Relaxed surfaces of Ta2TcB2 (P4/mbm)

Miller indices refer to the conventional cell with roughly a = 6.0 Å, c = 3.3 Å. A slab's termination, or an adsorbate's site, needn't be the most stable one. Unless it was free, the lattice is the bulk crystal's, which may come from another functional.

A (201) slab (16 B, 16 Ta and 8 Tc atoms), relaxed in RPBE:
40
Lattice="6.0467 0 0 0 8.9769 0 0 0 22.6063" pbc="T T F"
B 5.329 2.101 7.564
B 3.742 6.589 7.564
Ta 4.179 4.193 7.754
Ta 4.891 8.681 7.754
Tc 3.064 1.675 8.031
Tc 6.006 6.164 8.031
B 0.668 1.21 8.219
B 2.355 5.699 8.219
Ta 1.018 3.627 8.281
Ta 2.006 8.115 8.281
B 3.696 0.047 9.73
B 5.374 4.536 9.73
Ta 4.968 2.124 9.92
Ta 4.102 6.613 9.92
Tc 3.027 4.095 10.146
Tc 6.043 8.584 10.146
Ta 1.955 1.558 10.475
Ta 1.069 6.047 10.475
B 0.669 3.635 10.663
B 2.354 8.123 10.663
B 3.693 2.516 11.943
B 5.378 7.004 11.943
Ta 4.092 0.103 12.132
Ta 4.978 4.592 12.132
Tc 0.004 2.055 12.461
Tc 3.02 6.543 12.461
Ta 1.945 4.026 12.686
Ta 1.079 8.514 12.686
B 2.351 1.615 12.876
B 0.672 6.103 12.876
Ta 4.041 2.524 14.325
Ta 5.029 7.012 14.325
B 5.379 0.451 14.387
B 3.691 4.94 14.387
Tc 0.041 4.475 14.576
Tc 2.983 8.964 14.576
Ta 1.155 1.957 14.853
Ta 1.868 6.446 14.853
B 2.305 4.05 15.042
B 0.718 8.538 15.042

A (201) slab with N added as an adsorbate (16 B, 1 N, 16 Ta and 8 Tc atoms), relaxed in RPBE with the first 20 atoms held:
41
Lattice="6.0467 0 0 0 8.9769 0 0 0 22.6063" pbc="T T F"
B 5.329 2.101 6.314
B 3.742 6.589 6.314
Ta 4.179 4.193 6.504
Ta 4.891 8.681 6.504
Tc 3.064 1.675 6.781
Tc 6.006 6.164 6.781
B 0.668 1.21 6.969
Ta 1.018 3.627 7.031
B 2.355 5.699 6.969
Ta 2.006 8.115 7.031
B 3.696 0.047 8.48
B 5.374 4.536 8.48
Ta 4.968 2.124 8.67
Ta 4.102 6.613 8.67
Tc 3.027 4.095 8.896
Tc 6.043 8.584 8.896
Ta 1.955 1.558 9.225
Ta 1.069 6.047 9.225
B 0.669 3.635 9.413
B 2.354 8.123 9.413
B 3.687 2.505 10.684
B 5.385 7.005 10.715
Ta 4.086 0.093 10.895
Ta 4.986 4.593 10.877
Tc 6.046 2.049 11.206
Tc 3.023 6.521 11.199
Ta 1.936 4.031 11.429
Ta 1.084 8.492 11.435
B 2.344 1.61 11.627
B 0.688 6.108 11.638
B 5.427 0.478 13.024
B 3.664 4.879 12.974
Ta 4.032 2.539 13.059
Ta 4.997 7.017 13.205
Tc 0.039 4.482 13.318
Tc 2.99 0.052 13.365
Ta 1.157 1.959 13.606
Ta 1.938 6.478 13.715
B 2.29 4.055 13.77
B 0.719 8.557 13.75
N 3.523 7.403 14.509

A (201) slab with N added as an adsorbate (16 B, 1 N, 16 Ta and 8 Tc atoms), relaxed in RPBE with the first 20 atoms held:
41
Lattice="6.0467 0 0 0 8.9769 0 0 0 22.6063" pbc="T T F"
B 5.329 2.101 6.314
B 3.742 6.589 6.314
Ta 4.179 4.193 6.504
Ta 4.891 8.681 6.504
Tc 3.064 1.675 6.781
Tc 6.006 6.164 6.781
B 0.668 1.21 6.969
Ta 1.018 3.627 7.031
B 2.355 5.699 6.969
Ta 2.006 8.115 7.031
B 3.696 0.047 8.48
B 5.374 4.536 8.48
Ta 4.968 2.124 8.67
Ta 4.102 6.613 8.67
Tc 3.027 4.095 8.896
Tc 6.043 8.584 8.896
Ta 1.955 1.558 9.225
Ta 1.069 6.047 9.225
B 0.669 3.635 9.413
B 2.354 8.123 9.413
B 3.691 2.503 10.692
B 5.377 6.993 10.696
Ta 4.092 0.089 10.867
Ta 4.987 4.585 10.875
Tc 0.003 2.037 11.217
Tc 3.02 6.512 11.172
Ta 1.954 4.015 11.43
Ta 1.081 8.479 11.462
B 2.346 1.604 11.615
B 0.671 6.104 11.663
B 5.363 0.473 13.046
Ta 4.037 2.516 13.069
B 3.696 4.921 13.122
Ta 4.993 6.996 13.125
Tc 0.01 4.357 13.291
Tc 2.99 8.935 13.28
Ta 1.176 1.947 13.603
Ta 1.854 6.419 13.667
B 2.304 4.036 13.778
B 0.672 8.581 13.918
N 0.331 7.315 14.646
